Relaxed structures from a DFT study of Ta on Hf's site in HfZrO4 (Pc)

They can include metastable forms and reference structures, such as a clean host or a free molecule. Learned potentials proposed many of the starting structures, and made any amorphous part.

A periodic cell (Hf23O96TaZr24, charge +1), relaxed in HSE06:
144
Lattice="-5.2703 -10.0914 5.0721 -5.2277 5.0457 -10.1443 5.2845 -5.0457 -10.1443" pbc="T T T"
Zr -0.091 -1.167 -17.771
O -1.359 0.119 -16.47
O -1.331 -4.815 -16.446
O -0.634 -2.289 -15.882
Hf -2.408 -6.216 -15.217
Ta 0.224 -3.87 -15.22
Hf -2.435 -1.176 -15.188
O -1.092 -4.825 -13.991
O -3.763 -5.207 -13.946
O -3.789 -0.179 -13.943
O -1.159 0.174 -13.945
O 0.7 -2.893 -13.498
O -4.51 -7.909 -13.412
O -1.888 -7.193 -13.409
O -4.524 -2.86 -13.41
O -1.903 -2.164 -13.39
Zr -2.744 -8.896 -12.674
Zr -5.381 -6.231 -12.673
Zr -0.111 -6.231 -12.672
Zr 2.519 -3.865 -12.678
Zr -2.759 -3.844 -12.657
Zr -0.124 -1.181 -12.67
Zr -2.75 1.189 -12.664
O -4.004 -10.298 -11.398
O -1.38 -9.905 -11.402
O -4.015 -5.232 -11.402
O 1.253 -5.226 -11.413
O -1.382 -4.865 -11.423
O 3.873 -4.859 -11.402
O -4.011 -0.183 -11.389
O -1.377 0.18 -11.403
O -3.32 -7.909 -10.869
O -5.959 -7.259 -10.882
O -0.69 -7.234 -10.876
O -3.329 -2.855 -10.866
O 1.916 -2.836 -10.912
O -5.958 -2.193 -10.864
O -0.698 -2.197 -10.878
O -3.321 2.191 -10.859
Hf -2.423 -11.258 -10.133
Hf -5.052 -8.922 -10.136
Hf 0.201 -8.914 -10.139
Hf -2.426 -6.221 -10.146
Hf 2.832 -6.222 -10.136
Hf -5.063 -3.876 -10.14
Hf 0.204 -3.87 -10.142
Hf -2.426 -1.174 -10.138
Hf -5.055 1.176 -10.13
O -3.807 -10.277 -8.869
O -1.181 -9.919 -8.88
O -3.805 -5.227 -8.878
O 1.459 -5.22 -8.877
O -6.435 -4.868 -8.874
O -1.176 -4.869 -8.886
O 4.087 -4.862 -8.875
O -6.435 0.179 -8.864
O -1.18 0.185 -8.873
O -3.799 -0.184 -8.848
O -1.916 -12.268 -8.335
O -4.534 -7.914 -8.343
O 0.73 -7.909 -8.337
O -7.161 -7.225 -8.335
O -1.902 -7.226 -8.344
O 3.364 -7.217 -8.319
O -4.537 -2.867 -8.344
O 0.732 -2.866 -8.346
O -7.166 -2.168 -8.326
O -1.899 -2.182 -8.345
O -4.528 2.18 -8.324
Zr -0.134 -11.271 -7.599
Zr -2.766 -8.904 -7.598
Zr 2.489 -8.901 -7.604
Zr -5.391 -6.229 -7.599
Zr -0.139 -6.227 -7.601
Zr -8.022 -3.864 -7.601
Zr -2.766 -3.865 -7.61
Zr 2.496 -3.866 -7.592
Zr -5.401 -1.195 -7.605
Zr -0.137 -1.187 -7.604
Zr -2.757 1.189 -7.603
O -4.026 -10.27 -6.33
O 1.248 -10.273 -6.332
O -1.391 -9.905 -6.331
O -9.276 -5.223 -6.326
O -4.022 -5.22 -6.331
O 1.23 -5.231 -6.326
O -6.649 -4.856 -6.33
O -1.398 -4.858 -6.332
O -4.091 -0.119 -6.294
O -1.422 0.168 -6.329
O -0.71 -12.28 -5.8
O -3.337 -7.895 -5.799
O 1.932 -7.896 -5.794
O -5.966 -7.232 -5.79
O -0.704 -7.235 -5.795
O 1.924 -2.864 -5.794
O -8.589 -2.846 -5.793
O -3.35 -2.826 -5.82
O -5.968 -2.181 -5.8
O -0.704 -2.193 -5.792
O -3.371 2.149 -5.732
Hf 0.189 -13.951 -5.07
Hf -2.442 -11.264 -5.071
Hf -5.067 -8.912 -5.066
Hf 0.191 -8.914 -5.065
Hf -7.696 -6.215 -5.069
Hf -2.44 -6.22 -5.066
Hf -5.069 -3.868 -5.074
Hf 0.185 -3.873 -5.065
Hf -2.427 -1.19 -5.054
O -3.817 -10.267 -3.802
O -1.183 -9.916 -3.804
O -9.079 -5.224 -3.798
O -3.822 -5.217 -3.806
O -6.45 -4.857 -3.803
O -1.192 -4.865 -3.798
O -3.824 -0.149 -3.832
O -1.186 0.177 -3.798
O -1.919 -12.28 -3.277
O -4.553 -7.91 -3.264
O -7.189 -7.216 -3.255
O -1.925 -7.222 -3.262
O -4.54 -2.856 -3.277
O 0.707 -2.869 -3.26
O -1.922 -2.173 -3.261
Zr -2.783 -8.906 -2.525
Zr -5.409 -6.225 -2.53
Zr -0.159 -6.228 -2.518
Zr -2.779 -3.867 -2.525
Zr -0.143 -1.184 -2.522
O -4.048 -10.275 -1.256
O -1.416 -9.917 -1.257
O -4.041 -5.228 -1.259
O -1.412 -4.859 -1.25
O -3.358 -7.899 -0.719
O -6.006 -7.252 -0.734
O -3.348 -2.853 -0.722
O -0.716 -2.187 -0.71
Hf -2.459 -11.271 0.007
Hf -5.086 -8.917 0.007
Hf -2.461 -6.22 0.007
O -3.833 -10.272 1.272
O -3.836 -5.221 1.268
O -4.565 -7.911 1.805

A periodic cell (Hf23O96TaZr24, net moment 1 μB), relaxed in HSE06:
144
Lattice="-5.2703 -10.0914 5.0721 -5.2277 5.0457 -10.1443 5.2845 -5.0457 -10.1443" pbc="T T T"
Zr -0.107 -1.184 -17.747
O -1.366 -4.86 -16.477
O -1.364 0.179 -16.475
O -0.676 -2.19 -15.936
Hf -2.412 -6.223 -15.215
Hf 0.217 -3.871 -15.213
Hf -2.412 -1.175 -15.213
O -3.789 -5.225 -13.95
O -1.162 -4.866 -13.948
O -3.785 -0.177 -13.946
O -1.167 0.19 -13.945
O -4.519 -7.919 -13.407
O -1.892 -7.224 -13.41
O -4.518 -2.866 -13.412
O 0.737 -2.866 -13.412
O -1.892 -2.175 -13.41
Zr -2.75 -8.91 -12.673
Zr -5.379 -6.233 -12.677
Zr -0.124 -6.228 -12.675
Zr -2.751 -3.862 -12.675
Zr 2.505 -3.863 -12.674
Zr -0.124 -1.183 -12.675
Zr -2.755 1.183 -12.673
O -4.008 -10.276 -11.402
O -1.381 -9.911 -11.401
O -4.013 -5.226 -11.405
O 1.247 -5.23 -11.402
O -1.382 -4.863 -11.404
O 3.875 -4.861 -11.402
O -4.006 -0.182 -11.408
O -1.384 0.183 -11.404
O -3.332 -7.895 -10.87
O -5.976 -7.243 -10.88
O -0.698 -7.238 -10.868
O -3.322 -2.856 -10.865
O 1.934 -2.852 -10.874
O -5.954 -2.202 -10.877
O -0.694 -2.192 -10.871
O -3.319 2.194 -10.875
Hf -2.424 -11.27 -10.138
Hf -5.059 -8.918 -10.145
Hf 0.201 -8.915 -10.139
Hf -2.427 -6.22 -10.141
Hf 2.83 -6.219 -10.135
Hf -5.054 -3.87 -10.139
Hf 0.204 -3.87 -10.14
Hf -2.423 -1.177 -10.138
Hf -5.053 1.176 -10.142
O -3.808 -10.267 -8.877
O -1.177 -9.912 -8.874
O -3.811 -5.224 -8.878
O 1.453 -5.222 -8.87
O -1.178 -4.866 -8.877
O 4.083 -4.869 -8.875
O -6.452 -4.834 -8.864
O -3.803 -0.179 -8.878
O -6.431 0.181 -8.879
O -1.171 0.176 -8.877
O -7.186 -7.186 -8.387
O -1.907 -12.267 -8.334
O -4.549 -7.908 -8.343
O 0.719 -7.911 -8.337
O -1.91 -7.22 -8.337
O 3.35 -7.223 -8.333
O -4.535 -2.867 -8.34
O 0.722 -2.863 -8.348
O -7.167 -2.169 -8.333
O -1.905 -2.177 -8.334
O -4.53 2.177 -8.339
Zr -0.136 -11.278 -7.604
Zr -2.769 -8.905 -7.602
Zr 2.489 -8.908 -7.603
Zr -5.391 -6.214 -7.608
Zr -0.134 -6.222 -7.599
Zr -8.026 -3.87 -7.611
Zr -2.763 -3.859 -7.6
Zr 2.495 -3.848 -7.592
Zr -5.395 -1.182 -7.602
Zr -0.125 -1.184 -7.597
Zr -2.761 1.181 -7.603
O -4.027 -10.272 -6.331
O 1.232 -10.273 -6.333
O -1.396 -9.904 -6.33
O -9.28 -5.227 -6.326
O -4.025 -5.228 -6.333
O 1.234 -5.213 -6.325
O -6.65 -4.861 -6.328
O -1.394 -4.859 -6.332
O -4.019 -0.184 -6.333
O -1.384 0.185 -6.333
O -0.704 -12.28 -5.799
O -3.337 -7.897 -5.798
O 1.919 -7.897 -5.798
O -5.972 -7.244 -5.822
O -0.704 -7.233 -5.795
O -8.59 -2.855 -5.796
O -3.335 -2.856 -5.794
O 1.919 -2.817 -5.812
O -5.959 -2.187 -5.793
O -0.711 -2.188 -5.794
O -3.332 2.189 -5.797
Hf 0.188 -13.961 -5.068
Hf -2.441 -11.266 -5.072
Hf -5.07 -8.914 -5.069
Hf 0.187 -8.916 -5.069
Hf -7.695 -6.218 -5.068
Hf -2.438 -6.219 -5.068
Hf -5.069 -3.869 -5.066
Hf 0.193 -3.856 -5.065
Hf -2.439 -1.173 -5.069
O -3.814 -10.268 -3.802
O -1.188 -9.908 -3.795
O -9.071 -5.226 -3.802
O -3.817 -5.225 -3.804
O -6.444 -4.871 -3.801
O -1.189 -4.866 -3.807
O -3.82 -0.18 -3.804
O -1.191 0.18 -3.805
O -1.915 -12.273 -3.285
O -4.546 -7.915 -3.267
O -7.17 -7.229 -3.272
O -1.92 -7.225 -3.266
O -4.549 -2.869 -3.262
O -1.921 -2.178 -3.266
O 0.702 -2.883 -3.249
Zr -2.777 -8.913 -2.521
Zr -5.404 -6.233 -2.524
Zr -0.153 -6.228 -2.534
Zr -2.779 -3.862 -2.529
Zr -0.152 -1.184 -2.528
O -4.037 -5.229 -1.258
O -1.407 -4.865 -1.26
O -4.015 -10.292 -1.247
O -1.419 -9.949 -1.246
O -3.349 -7.901 -0.726
O -5.974 -7.243 -0.72
O -3.349 -2.855 -0.72
O -0.722 -2.19 -0.716
Ta -2.425 -11.267 0.026
Hf -5.07 -8.931 0.002
Hf -2.455 -6.221 0.005
O -3.839 -10.311 1.284
O -3.834 -5.225 1.267
O -4.56 -7.922 1.801

A periodic cell (Hf23O96TaZr24, charge -1, net moment 2 μB), relaxed in HSE06:
144
Lattice="-5.2703 -10.0914 5.0721 -5.2277 5.0457 -10.1443 5.2845 -5.0457 -10.1443" pbc="T T T"
Zr -0.111 -1.214 -17.709
O -1.369 -4.883 -16.488
O -1.367 0.198 -16.463
O -0.691 -2.18 -15.94
Hf -2.402 -6.209 -15.212
Ta 0.262 -3.908 -15.201
Hf -2.392 -1.195 -15.21
O -3.794 -0.179 -13.952
O -3.813 -5.237 -13.95
O -1.219 -4.836 -13.932
O -1.155 0.179 -13.942
O -4.524 -7.911 -13.401
O -1.89 -7.224 -13.415
O -4.522 -2.872 -13.41
O 0.754 -2.868 -13.435
O -1.903 -2.159 -13.382
Zr -2.749 -8.905 -12.673
Zr -5.379 -6.224 -12.674
Zr -0.132 -6.206 -12.694
Zr -2.752 -3.87 -12.681
Zr 2.489 -3.869 -12.687
Zr -0.121 -1.198 -12.677
Zr -2.747 1.176 -12.683
O -4.008 -10.255 -11.403
O -1.38 -9.906 -11.403
O -4.006 -5.225 -11.4
O 1.245 -5.23 -11.389
O -1.378 -4.858 -11.395
O 3.874 -4.856 -11.402
O -4.003 -0.189 -11.408
O -1.379 0.186 -11.402
O -3.319 -7.893 -10.861
O -5.945 -7.229 -10.863
O -0.691 -7.232 -10.862
O -3.316 -2.856 -10.85
O 1.932 -2.853 -10.874
O -5.943 -2.188 -10.868
O -0.689 -2.187 -10.858
O -3.317 2.191 -10.895
Hf -5.051 1.178 -10.156
Hf -2.431 -11.265 -10.144
Hf -5.055 -8.913 -10.139
Hf 0.203 -8.911 -10.141
Hf -2.421 -6.218 -10.136
Hf 2.834 -6.218 -10.14
Hf -5.047 -3.861 -10.13
Hf 0.203 -3.872 -10.135
Hf -2.426 -1.169 -10.135
O -3.802 -10.269 -8.875
O -1.175 -9.907 -8.873
O -3.802 -5.222 -8.871
O 1.455 -5.224 -8.872
O -6.431 -4.866 -8.873
O -1.173 -4.866 -8.87
O 4.084 -4.875 -8.865
O -3.821 -0.17 -8.877
O -6.431 0.189 -8.883
O -1.177 0.171 -8.879
O -4.516 2.221 -8.413
O -1.902 -12.272 -8.343
O -4.533 -7.912 -8.333
O 0.719 -7.915 -8.333
O -7.159 -7.226 -8.343
O -1.909 -7.221 -8.33
O 3.345 -7.229 -8.341
O -4.536 -2.864 -8.319
O 0.724 -2.868 -8.333
O -7.158 -2.179 -8.342
O -1.909 -2.176 -8.328
Zr -0.138 -11.277 -7.604
Zr -2.766 -8.909 -7.601
Zr 2.502 -8.914 -7.598
Zr -5.396 -6.228 -7.598
Zr -0.133 -6.231 -7.599
Zr -8.019 -3.855 -7.593
Zr -2.769 -3.858 -7.59
Zr 2.496 -3.867 -7.597
Zr -5.39 -1.157 -7.581
Zr -0.138 -1.176 -7.602
Zr -2.8 1.193 -7.578
O -4.024 -10.277 -6.331
O 1.231 -10.277 -6.332
O -1.397 -9.91 -6.33
O -9.285 -5.229 -6.328
O -4.025 -5.239 -6.327
O 1.236 -5.231 -6.333
O -6.657 -4.871 -6.327
O -1.391 -4.867 -6.331
O -3.943 -0.265 -6.315
O -1.367 0.199 -6.33
O -3.326 2.227 -5.851
O -0.706 -12.279 -5.789
O -3.332 -7.907 -5.788
O 1.916 -7.91 -5.788
O -5.959 -7.239 -5.797
O -0.706 -7.238 -5.792
O -8.593 -2.851 -5.794
O -3.314 -2.89 -5.762
O 1.924 -2.854 -5.792
O -5.963 -2.205 -5.793
O -0.704 -2.191 -5.797
Hf 0.188 -13.966 -5.059
Hf -2.442 -11.27 -5.07
Hf -5.075 -8.921 -5.067
Hf 0.186 -8.922 -5.071
Hf -7.702 -6.229 -5.058
Hf -2.441 -6.222 -5.069
Hf -5.067 -3.872 -5.058
Hf 0.191 -3.873 -5.07
Hf -2.434 -1.17 -5.07
O -3.82 -10.274 -3.804
O -1.2 -9.909 -3.803
O -9.059 -5.207 -3.804
O -3.817 -5.238 -3.799
O -6.442 -4.872 -3.802
O -1.19 -4.868 -3.808
O -3.843 -0.244 -3.761
O -1.2 0.18 -3.807
O -1.921 -12.269 -3.264
O -4.544 -7.921 -3.261
O -7.159 -7.232 -3.274
O -1.918 -7.224 -3.264
O 0.709 -2.866 -3.272
O -1.917 -2.182 -3.255
O -4.563 -2.889 -3.245
Zr -2.778 -8.91 -2.531
Zr -5.407 -6.233 -2.529
Zr -0.149 -6.228 -2.535
Zr -2.787 -3.858 -2.53
Zr -0.154 -1.183 -2.529
O -4.026 -10.278 -1.259
O -1.404 -9.902 -1.256
O -4.035 -5.23 -1.255
O -1.407 -4.865 -1.266
O -3.345 -7.901 -0.723
O -5.965 -7.226 -0.714
O -3.343 -2.859 -0.714
O -0.725 -2.19 -0.737
Hf -2.452 -11.262 0.005
Hf -5.081 -8.915 0
Hf -2.45 -6.218 0.005
O -3.832 -10.267 1.27
O -3.83 -5.228 1.271
O -4.563 -7.915 1.809

A periodic cell (Hf23O96TaZr24, charge +1), relaxed in DD-r2SCAN (20.5% exact exchange):
144
Lattice="-5.2573 -10.0683 5.0593 -5.2122 5.0342 -10.1186 5.2723 -5.0342 -10.1186" pbc="T T T"
Zr -0.088 -1.165 -17.726
O -1.314 -4.8 -16.403
O -1.345 0.123 -16.427
O -0.628 -2.278 -15.829
Hf -2.4 -6.201 -15.178
Ta 0.225 -3.864 -15.181
Hf -2.425 -1.172 -15.15
O -1.097 -4.806 -13.956
O -3.761 -5.205 -13.914
O -3.784 -0.187 -13.91
O -1.161 0.181 -13.912
O 0.694 -2.897 -13.452
O -4.505 -7.903 -13.367
O -1.89 -7.166 -13.364
O -4.517 -2.866 -13.365
O -1.903 -2.149 -13.346
Zr -2.734 -8.878 -12.642
Zr -5.363 -6.215 -12.642
Zr -0.108 -6.216 -12.639
Zr 2.515 -3.857 -12.646
Zr -2.747 -3.839 -12.626
Zr -0.12 -1.177 -12.638
Zr -2.74 1.184 -12.632
O -3.983 -10.279 -11.369
O -1.366 -9.879 -11.372
O -3.993 -5.225 -11.373
O 1.26 -5.218 -11.383
O -1.367 -4.85 -11.392
O 3.873 -4.845 -11.372
O -3.99 -0.187 -11.36
O -1.363 0.183 -11.374
O 1.916 -2.834 -10.871
O -3.305 -7.896 -10.828
O -5.938 -7.238 -10.841
O -0.683 -7.214 -10.835
O -3.313 -2.854 -10.825
O -5.936 -2.184 -10.822
O -0.691 -2.188 -10.837
O -3.306 2.181 -10.818
Hf -2.415 -11.231 -10.107
Hf -5.038 -8.905 -10.11
Hf 0.202 -8.896 -10.113
Hf -2.419 -6.206 -10.12
Hf 2.826 -6.205 -10.111
Hf -5.047 -3.87 -10.115
Hf 0.205 -3.864 -10.116
Hf -2.419 -1.17 -10.112
Hf -5.041 1.171 -10.104
O -3.803 -10.261 -8.85
O -1.184 -9.889 -8.86
O -3.802 -5.223 -8.858
O 1.448 -5.217 -8.857
O -1.179 -4.85 -8.865
O -6.425 -4.85 -8.855
O 4.07 -4.844 -8.855
O -1.183 0.192 -8.853
O -3.795 -0.192 -8.829
O -6.423 0.186 -8.844
O -1.917 -12.229 -8.303
O -4.529 -7.907 -8.311
O 0.721 -7.904 -8.305
O -7.149 -7.197 -8.303
O -1.903 -7.199 -8.311
O 3.348 -7.191 -8.287
O -4.532 -2.872 -8.312
O 0.723 -2.872 -8.313
O -7.154 -2.152 -8.292
O -1.901 -2.166 -8.312
O -4.523 2.162 -8.292
Zr -0.131 -11.245 -7.58
Zr -2.756 -8.886 -7.58
Zr 2.485 -8.883 -7.585
Zr -5.374 -6.213 -7.581
Zr -0.136 -6.211 -7.582
Zr -7.999 -3.857 -7.583
Zr -2.756 -3.858 -7.591
Zr 2.492 -3.859 -7.573
Zr -5.383 -1.191 -7.586
Zr -0.134 -1.183 -7.585
Zr -2.747 1.185 -7.585
O -4.006 -10.25 -6.314
O 1.255 -10.254 -6.315
O -1.377 -9.879 -6.315
O -9.242 -5.215 -6.31
O -4.002 -5.213 -6.314
O 1.237 -5.224 -6.309
O -6.622 -4.842 -6.314
O -1.384 -4.843 -6.315
O -4.069 -0.123 -6.277
O -1.408 0.172 -6.312
O -0.703 -12.248 -5.771
O -3.324 -7.882 -5.77
O 1.932 -7.884 -5.766
O -5.945 -7.211 -5.762
O -0.698 -7.214 -5.766
O 1.923 -2.862 -5.765
O -8.562 -2.845 -5.764
O -3.337 -2.824 -5.793
O -5.947 -2.171 -5.771
O -0.698 -2.184 -5.763
O -3.36 2.141 -5.704
Hf 0.188 -13.922 -5.057
Hf -2.435 -11.236 -5.058
Hf -5.054 -8.895 -5.053
Hf 0.191 -8.896 -5.052
Hf -7.675 -6.199 -5.057
Hf -2.433 -6.204 -5.053
Hf -5.055 -3.862 -5.061
Hf 0.185 -3.867 -5.052
Hf -2.421 -1.185 -5.042
O -3.814 -10.252 -3.796
O -1.188 -9.886 -3.797
O -9.062 -5.22 -3.792
O -3.819 -5.213 -3.799
O -6.44 -4.838 -3.796
O -1.196 -4.846 -3.791
O -3.823 -0.157 -3.825
O -1.191 0.185 -3.791
O -1.922 -12.24 -3.258
O -4.536 -2.861 -3.257
O -4.548 -7.904 -3.244
O -7.177 -7.188 -3.235
O -1.927 -7.194 -3.242
O 0.697 -2.875 -3.24
O -1.926 -2.156 -3.242
Zr -2.773 -8.888 -2.52
Zr -5.393 -6.209 -2.524
Zr -0.156 -6.213 -2.513
Zr -2.77 -3.86 -2.519
Zr -0.142 -1.18 -2.517
O -4.028 -10.256 -1.252
O -1.403 -9.89 -1.254
O -4.022 -5.221 -1.255
O -1.399 -4.844 -1.245
O -3.346 -7.885 -0.703
O -5.987 -7.232 -0.719
O -3.336 -2.851 -0.706
O -0.71 -2.178 -0.695
Hf -2.452 -11.243 0.007
Hf -5.073 -8.899 0.006
Hf -2.454 -6.204 0.007
O -3.832 -10.257 1.265
O -3.834 -5.217 1.263
O -4.562 -7.905 1.812

A periodic cell (Hf23O96TaZr24, net moment 1 μB), relaxed in DD-r2SCAN (20.5% exact exchange):
144
Lattice="-5.2573 -10.0683 5.0593 -5.2122 5.0342 -10.1186 5.2723 -5.0342 -10.1186" pbc="T T T"
Zr -0.103 -1.18 -17.701
O -1.352 -4.845 -16.433
O -1.351 0.182 -16.432
O -0.669 -2.181 -15.881
Hf -2.405 -6.206 -15.175
Hf 0.217 -3.865 -15.174
Hf -2.404 -1.171 -15.174
O -3.786 -5.221 -13.916
O -1.166 -4.847 -13.914
O -3.782 -0.184 -13.913
O -1.171 0.197 -13.911
O -4.514 -7.913 -13.361
O -1.894 -7.196 -13.364
O -4.512 -2.871 -13.365
O 0.728 -2.871 -13.366
O -1.894 -2.159 -13.364
Zr -2.74 -8.891 -12.64
Zr -5.363 -6.218 -12.644
Zr -0.121 -6.213 -12.642
Zr -2.742 -3.855 -12.642
Zr 2.501 -3.856 -12.642
Zr -0.121 -1.179 -12.642
Zr -2.745 1.179 -12.64
O -3.988 -10.256 -11.372
O -1.368 -9.884 -11.37
O -3.992 -5.218 -11.374
O 1.253 -5.222 -11.371
O -1.369 -4.848 -11.373
O 3.874 -4.847 -11.371
O -3.986 -0.185 -11.377
O -1.371 0.186 -11.373
O -3.318 -7.882 -10.827
O -5.955 -7.224 -10.839
O -0.691 -7.217 -10.826
O -3.309 -2.854 -10.822
O 1.933 -2.85 -10.832
O -5.934 -2.192 -10.834
O -0.687 -2.183 -10.83
O -3.307 2.185 -10.833
Hf -2.417 -11.242 -10.111
Hf -5.045 -8.9 -10.118
Hf 0.201 -8.897 -10.112
Hf -2.42 -6.204 -10.114
Hf 2.823 -6.202 -10.109
Hf -5.041 -3.864 -10.112
Hf 0.203 -3.864 -10.114
Hf -2.417 -1.172 -10.112
Hf -5.04 1.171 -10.115
O -3.805 -10.252 -8.856
O -1.181 -9.882 -8.853
O -3.807 -5.22 -8.856
O 4.065 -4.85 -8.854
O -1.182 -4.847 -8.856
O -3.8 -0.187 -8.857
O -6.422 0.187 -8.857
O -1.175 0.182 -8.855
O 1.441 -5.218 -8.85
O -6.439 -4.82 -8.843
O -7.173 -7.16 -8.35
O -1.909 -12.228 -8.3
O -4.543 -7.901 -8.309
O 0.71 -7.905 -8.304
O -1.912 -7.193 -8.303
O 3.333 -7.196 -8.3
O -4.531 -2.872 -8.306
O 0.712 -2.868 -8.315
O -7.155 -2.154 -8.3
O -1.907 -2.161 -8.301
O -4.526 2.16 -8.306
Zr -0.134 -11.25 -7.583
Zr -2.76 -8.886 -7.582
Zr 2.485 -8.889 -7.582
Zr -5.374 -6.2 -7.586
Zr -0.133 -6.208 -7.579
Zr -8.003 -3.861 -7.589
Zr -2.754 -3.852 -7.58
Zr 2.489 -3.842 -7.573
Zr -5.379 -1.179 -7.582
Zr -0.123 -1.18 -7.577
Zr -2.752 1.176 -7.582
O -4.008 -10.252 -6.313
O 1.237 -10.254 -6.314
O -1.384 -9.878 -6.313
O -9.247 -5.219 -6.308
O -4.006 -5.22 -6.315
O 1.24 -5.207 -6.308
O -6.624 -4.846 -6.31
O -1.382 -4.844 -6.314
O -4 -0.188 -6.315
O -1.373 0.188 -6.314
O -0.699 -12.247 -5.77
O -3.325 -7.883 -5.769
O 1.918 -7.884 -5.768
O -5.953 -7.223 -5.791
O -0.699 -7.212 -5.765
O -8.564 -2.852 -5.766
O -3.323 -2.853 -5.764
O 1.913 -2.816 -5.787
O -5.94 -2.178 -5.763
O -0.707 -2.18 -5.764
O -3.32 2.179 -5.767
Hf 0.186 -13.932 -5.053
Hf -2.435 -11.238 -5.058
Hf -5.057 -8.896 -5.055
Hf 0.186 -8.898 -5.055
Hf -7.676 -6.202 -5.054
Hf -2.432 -6.203 -5.053
Hf -5.056 -3.863 -5.052
Hf 0.192 -3.85 -5.052
Hf -2.433 -1.168 -5.055
O -3.812 -10.252 -3.794
O -1.193 -9.878 -3.788
O -9.056 -5.222 -3.793
O -3.815 -5.221 -3.796
O -6.435 -4.852 -3.793
O -1.194 -4.847 -3.799
O -3.818 -0.187 -3.795
O -1.196 0.187 -3.796
O -1.919 -12.234 -3.265
O -7.16 -7.201 -3.251
O -4.542 -7.908 -3.246
O -1.923 -7.197 -3.246
O -4.546 -2.874 -3.242
O 0.693 -2.886 -3.231
O -1.925 -2.162 -3.245
Zr -2.769 -8.894 -2.513
Zr -5.389 -6.218 -2.517
Zr -0.151 -6.212 -2.527
Zr -2.771 -3.855 -2.522
Zr -0.151 -1.18 -2.521
O -4.018 -5.221 -1.253
O -1.396 -4.85 -1.254
O -3.998 -10.271 -1.243
O -1.407 -9.921 -1.242
O -3.338 -7.887 -0.709
O -5.956 -7.222 -0.703
O -3.337 -2.853 -0.704
O -0.717 -2.181 -0.699
Ta -2.421 -11.239 0.028
Hf -5.058 -8.912 0.004
Hf -2.45 -6.205 0.006
O -3.837 -10.29 1.28
O -3.833 -5.221 1.263
O -4.558 -7.914 1.81
